Relaxed structures: At2Br

In a sheet of At2Br, one Br atom in 12 was replaced by Te or I. All runs used one cell of 36 atoms, in which the atoms and the in-plane lattice relaxed.

A sheet of At2Br, relaxed in r2SCAN (our DFT code):
36
Lattice="14.2036 12.7689 0 -14.2036 12.7689 0 0 0 15.7952" pbc="T T F"
Br -7.796 8.216 5.797
Br -3.062 8.216 5.797
Br 1.673 8.216 5.797
Br 6.407 8.216 5.797
Br -3.062 20.985 5.797
Br 1.673 20.985 5.797
At -11.116 10.509 6.867
At -6.382 10.509 6.867
At -1.647 10.509 6.867
At 3.088 10.509 6.867
At 7.822 10.509 6.867
At -1.647 23.278 6.867
At -3.053 6.384 7.898
At 1.681 6.384 7.898
At 6.416 6.384 7.898
At -14.122 12.769 7.898
At -9.387 12.769 7.898
At -4.653 12.769 7.898
At 0.082 12.769 7.898
At 4.817 12.769 7.898
At 9.551 12.769 7.898
At -3.053 19.153 7.898
At 1.681 19.153 7.898
At 6.416 19.153 7.898
At -1.647 2.26 8.928
At -11.116 15.029 8.928
At -6.382 15.029 8.928
At -1.647 15.029 8.928
At 3.088 15.029 8.928
At 7.822 15.029 8.928
Br -3.062 4.553 9.998
Br 1.673 4.553 9.998
Br -7.796 17.322 9.998
Br -3.062 17.322 9.998
Br 1.673 17.322 9.998
Br 6.407 17.322 9.998

A sheet of At2Br, relaxed in PBEsol (VASP):
36
Lattice="13.4786 12.7112 0 -13.4786 12.7112 0 0 0 15.7952" pbc="T T F"
Br -7.476 8.213 5.858
Br -2.983 8.213 5.858
Br 1.509 8.213 5.858
Br 6.002 8.213 5.858
Br -2.983 20.924 5.858
Br 1.509 20.924 5.858
At -10.522 10.489 6.903
At -6.029 10.489 6.903
At -1.537 10.489 6.903
At 2.956 10.489 6.903
At 7.449 10.489 6.903
At -1.537 23.2 6.903
At -2.959 6.356 7.898
At 1.533 6.356 7.898
At 6.026 6.356 7.898
At -13.235 12.711 7.898
At -8.743 12.711 7.898
At -4.25 12.711 7.898
At 0.243 12.711 7.898
At 4.736 12.711 7.898
At 9.229 12.711 7.898
At -2.959 19.067 7.898
At 1.533 19.067 7.898
At 6.026 19.067 7.898
At -1.537 2.222 8.892
At -10.522 14.933 8.892
At -6.029 14.933 8.892
At -1.537 14.933 8.892
At 2.956 14.933 8.892
At 7.449 14.933 8.892
Br -2.983 4.498 9.937
Br 1.509 4.498 9.937
Br -7.476 17.209 9.937
Br -2.983 17.209 9.937
Br 1.509 17.209 9.937
Br 6.002 17.209 9.937

A sheet of At2Br, relaxed in HSE12s (VASP) (doubtful: it relaxed to a cell whose proportions differ from the given one's by over 8%):
36
Lattice="15.5404 12.5171 0 -15.5404 12.5171 0 0 0 15.7952" pbc="T T F"
Br -8.501 8.167 5.916
Br -3.321 8.167 5.916
Br 1.859 8.167 5.916
Br 7.039 8.167 5.916
Br -3.321 20.684 5.916
Br 1.859 20.684 5.916
At -12.155 10.332 6.926
At -6.975 10.332 6.926
At -1.795 10.332 6.926
At 3.385 10.332 6.926
At 8.565 10.332 6.926
At -1.795 22.85 6.926
At -3.303 6.259 7.898
At 1.877 6.259 7.898
At 7.057 6.259 7.898
At -10.38 12.517 7.898
At -5.2 12.517 7.898
At -0.02 12.517 7.898
At 5.16 12.517 7.898
At 10.34 12.517 7.898
At 15.52 12.517 7.898
At -3.303 18.776 7.898
At 1.877 18.776 7.898
At 7.057 18.776 7.898
At -1.795 2.185 8.869
At -12.155 14.702 8.869
At -6.975 14.702 8.869
At -1.795 14.702 8.869
At 3.385 14.702 8.869
At 8.565 14.702 8.869
Br -3.321 4.35 9.879
Br 1.859 4.35 9.879
Br -8.501 16.867 9.879
Br -3.321 16.867 9.879
Br 1.859 16.867 9.879
Br 7.039 16.867 9.879

A sheet of At2Br, relaxed in optB88-vdW (CP2K):
36
Lattice="13.9864 12.5397 0 -13.9864 12.5397 0 0 0 15.7952" pbc="T T F"
Br -7.766 8.015 5.653
Br -3.104 8.015 5.653
Br 1.558 8.015 5.653
Br 6.22 8.015 5.653
Br -3.104 20.554 5.653
Br 1.558 20.554 5.653
At -10.892 10.317 6.762
At -6.23 10.317 6.762
At -1.568 10.317 6.762
At 3.094 10.317 6.762
At 7.756 10.317 6.762
At -1.568 22.857 6.762
At -3.13 6.27 7.898
At 1.532 6.27 7.898
At 6.194 6.27 7.898
At -13.712 12.54 7.898
At -9.05 12.54 7.898
At -4.388 12.54 7.898
At 0.274 12.54 7.898
At 4.936 12.54 7.898
At 9.599 12.54 7.898
At -3.13 18.81 7.898
At 1.532 18.81 7.898
At 6.194 18.81 7.898
At -1.568 2.223 9.033
At -10.892 14.762 9.033
At -6.23 14.762 9.033
At -1.568 14.762 9.033
At 3.094 14.762 9.033
At 7.756 14.762 9.033
Br -3.104 4.525 10.142
Br 1.558 4.525 10.142
Br -7.766 17.065 10.142
Br -3.104 17.065 10.142
Br 1.558 17.065 10.142
Br 6.22 17.065 10.142

I substituting for Br in a sheet of At2Br, 1 in 12, relaxed in r2SCAN (our DFT code) (doubtful: two programs disagree under PBEsol):
36
Lattice="14.1725 12.7588 0 -14.2301 12.8198 0 0 0 15.7952" pbc="T T F"
I 1.627 8.045 5.664
Br -7.803 8.266 5.778
Br -3.103 8.271 5.762
Br 6.404 8.259 5.759
Br -3.138 21.043 5.799
Br 1.6 20.999 5.839
At 3.043 10.492 6.811
At -6.403 10.565 6.849
At -1.689 10.569 6.844
At -11.15 10.519 6.926
At 7.803 10.556 6.856
At -1.711 23.331 6.875
At 6.397 6.417 7.848
At -3.05 6.43 7.856
At -14.145 12.812 7.924
At -4.692 12.836 7.885
At 0.052 12.812 7.881
At 4.766 12.79 7.88
At 9.525 12.81 7.903
At -3.102 19.203 7.888
At 1.626 19.162 7.938
At 6.378 19.195 7.881
At 1.654 6.22 7.977
At -9.419 12.772 7.963
At -1.623 2.287 8.911
At 3.053 15.041 8.934
At -6.428 15.101 8.892
At -1.667 15.081 8.913
At 7.803 15.077 8.921
At -11.143 15.001 9.073
Br -7.85 17.398 9.942
Br -3.011 4.606 9.959
Br 1.646 17.333 10.035
Br -3.077 17.365 9.985
Br 6.378 17.366 9.981
Br 1.694 4.452 10.182

I substituting for Br in a sheet of At2Br, 1 in 12, relaxed in PBEsol (VASP) (doubtful: two programs disagree under PBEsol):
36
Lattice="13.4725 12.7277 0 -13.5055 12.7643 0 0 0 15.7952" pbc="T T F"
I 1.471 8.09 5.715
Br -3.007 8.268 5.835
Br 6.012 8.267 5.843
Br -7.487 8.265 5.854
Br -3.034 21.006 5.875
Br 1.467 20.977 5.893
At 2.935 10.509 6.84
At -10.553 10.514 6.949
At -6.047 10.544 6.89
At 7.445 10.55 6.904
At -1.566 10.552 6.887
At -1.578 23.277 6.923
At -2.951 6.399 7.865
At 6.027 6.391 7.865
At -8.768 12.735 7.94
At -13.263 12.754 7.938
At -4.278 12.775 7.885
At 0.223 12.765 7.881
At 4.711 12.753 7.878
At 9.222 12.77 7.906
At -2.988 19.13 7.894
At 1.502 19.11 7.925
At 6.013 19.127 7.887
At 1.514 6.219 7.958
At -1.518 2.245 8.889
At -6.064 15.002 8.862
At -1.552 14.995 8.878
At 2.936 14.965 8.886
At 7.448 15 8.888
At -10.538 14.931 9.004
Br -2.946 4.544 9.905
Br -7.512 17.283 9.891
Br -3 17.258 9.922
Br 5.984 17.265 9.922
Br 1.49 17.24 9.953
Br 1.528 4.417 10.088

I substituting for Br in a sheet of At2Br, 1 in 12, relaxed in optB88-vdW (CP2K):
36
Lattice="13.9957 12.5689 0 -13.9798 12.5482 0 0 0 15.7952" pbc="T T F"
I 1.584 7.875 5.437
Br -3.099 8.041 5.649
Br 6.264 8.053 5.634
Br -7.743 8.037 5.655
Br -3.097 20.601 5.653
Br 1.58 20.595 5.668
At 3.105 10.33 6.674
At -10.885 10.314 6.805
At -6.218 10.341 6.769
At -1.566 10.354 6.765
At 7.773 10.372 6.772
At -1.555 22.897 6.776
At 1.529 6.147 7.903
At -3.119 6.293 7.893
At 6.2 6.305 7.874
At -13.707 12.537 7.932
At -4.391 12.576 7.907
At 0.286 12.575 7.887
At 4.934 12.571 7.882
At 9.607 12.594 7.919
At -3.121 18.848 7.888
At 1.539 18.84 7.909
At 6.207 18.86 7.899
At -9.047 12.533 7.954
At -1.562 2.233 9.041
At -6.238 14.802 9.027
At -1.556 14.799 9.026
At 3.095 14.785 9.021
At 7.771 14.821 9.047
At -10.892 14.729 9.135
Br -3.077 4.555 10.139
Br -7.787 17.103 10.115
Br -3.098 17.091 10.126
Br 1.556 17.092 10.146
Br 6.214 17.114 10.141
Br 1.559 4.474 10.246
